Relaxed structures: Zn0.5625Cd0.4375Se/Zn0.8125Mg0.1875Se on InP(001)

Each layer is strained to the substrate's lattice, and an alloy is one quasirandom cell.

A superlattice of the two layers (Cd11Mg5Se48Zn32), relaxed in r2SCAN:
96
Lattice="8.3226 0 0 0 8.3226 0 0 0 33.7656" pbc="T T T"
Zn 4.125 0.032 0.642
Zn 0.034 0.029 0.673
Zn 0.037 4.124 0.714
Cd 4.116 4.128 0.707
Se 6.23 0.006 1.923
Se 2.089 0.106 2.041
Se 6.347 4.163 2.106
Se 1.97 4.041 2.231
Zn 2.057 2.001 3.597
Cd 6.244 2.017 3.621
Cd 2.066 6.3 3.599
Cd 6.253 6.314 3.611
Se 0.114 1.947 5.082
Se 4.03 1.96 5.061
Se 0 6.348 5.221
Se 4.156 6.346 5.199
Zn 0.033 0.031 6.598
Zn 4.116 0.034 6.593
Cd 0.045 4.104 6.593
Cd 4.111 4.109 6.591
Se 6.245 0.122 7.883
Se 2.063 0.006 8.01
Se 6.239 4.045 8.121
Se 2.079 4.166 8.25
Zn 2.056 2.017 9.456
Zn 6.265 2.008 9.452
Zn 2.056 6.319 9.463
Cd 6.269 6.318 9.455
Se 4.16 1.942 10.746
Se 0.001 2.052 10.836
Se 4.045 6.37 10.873
Se 0.118 6.259 10.961
Zn 0.038 4.119 12.227
Cd 4.117 4.115 12.227
Zn 0.033 0.035 12.26
Zn 4.121 0.039 12.275
Se 6.245 0.008 13.532
Se 6.352 4.162 13.616
Se 2.067 0.124 13.663
Se 1.966 4.039 13.749
Zn 2.043 2.05 15.185
Cd 6.272 2.054 15.187
Cd 2.049 6.272 15.156
Cd 6.278 6.279 15.171
Se 4.045 2.022 16.607
Se 0.112 2.078 16.701
Se 4.16 6.299 16.732
Se 0.006 6.24 16.818
Zn 0.03 0.034 18.073
Zn 4.129 0.038 18.058
Zn 0.035 4.127 18.103
Mg 4.133 4.123 18.057
Se 6.244 0.085 19.361
Se 6.293 4.081 19.427
Se 2.076 0.006 19.455
Se 2.034 4.156 19.522
Zn 2.059 2.055 20.828
Zn 6.267 2.055 20.813
Zn 2.057 6.268 20.823
Mg 6.264 6.267 20.766
Se 4.166 2.031 22.132
Se 8.321 2.078 22.196
Se 0.045 6.244 22.222
Se 4.12 6.301 22.157
Zn 0.015 0.008 23.536
Zn 4.15 0.014 23.53
Mg 4.154 4.162 23.544
Zn 0.018 4.154 23.559
Se 2.076 0.004 24.885
Se 6.25 -0.001 24.865
Se 6.301 4.165 24.935
Se 2.03 4.162 24.955
Zn 2.059 2.057 26.242
Zn 6.267 2.056 26.232
Zn 6.267 6.269 26.242
Zn 2.057 6.269 26.257
Se 4.16 2.028 27.54
Se 0.005 2.079 27.598
Se 8.32 6.248 27.619
Se 4.165 6.303 27.559
Zn 0.005 0.016 28.935
Zn 4.152 0.017 28.94
Zn 0.014 4.149 28.958
Mg 4.161 4.154 28.952
Se 6.255 0.042 30.266
Se 6.305 4.116 30.339
Se 2.064 8.32 30.291
Se 2.025 4.166 30.365
Zn 2.044 2.057 31.662
Zn 6.28 2.054 31.668
Zn 2.044 6.267 31.683
Mg 6.287 6.262 31.727
Se 4.156 1.989 32.938
Se 4.086 6.334 33.028
Se 0.007 2.08 33.064
Se 0.089 6.234 33.163
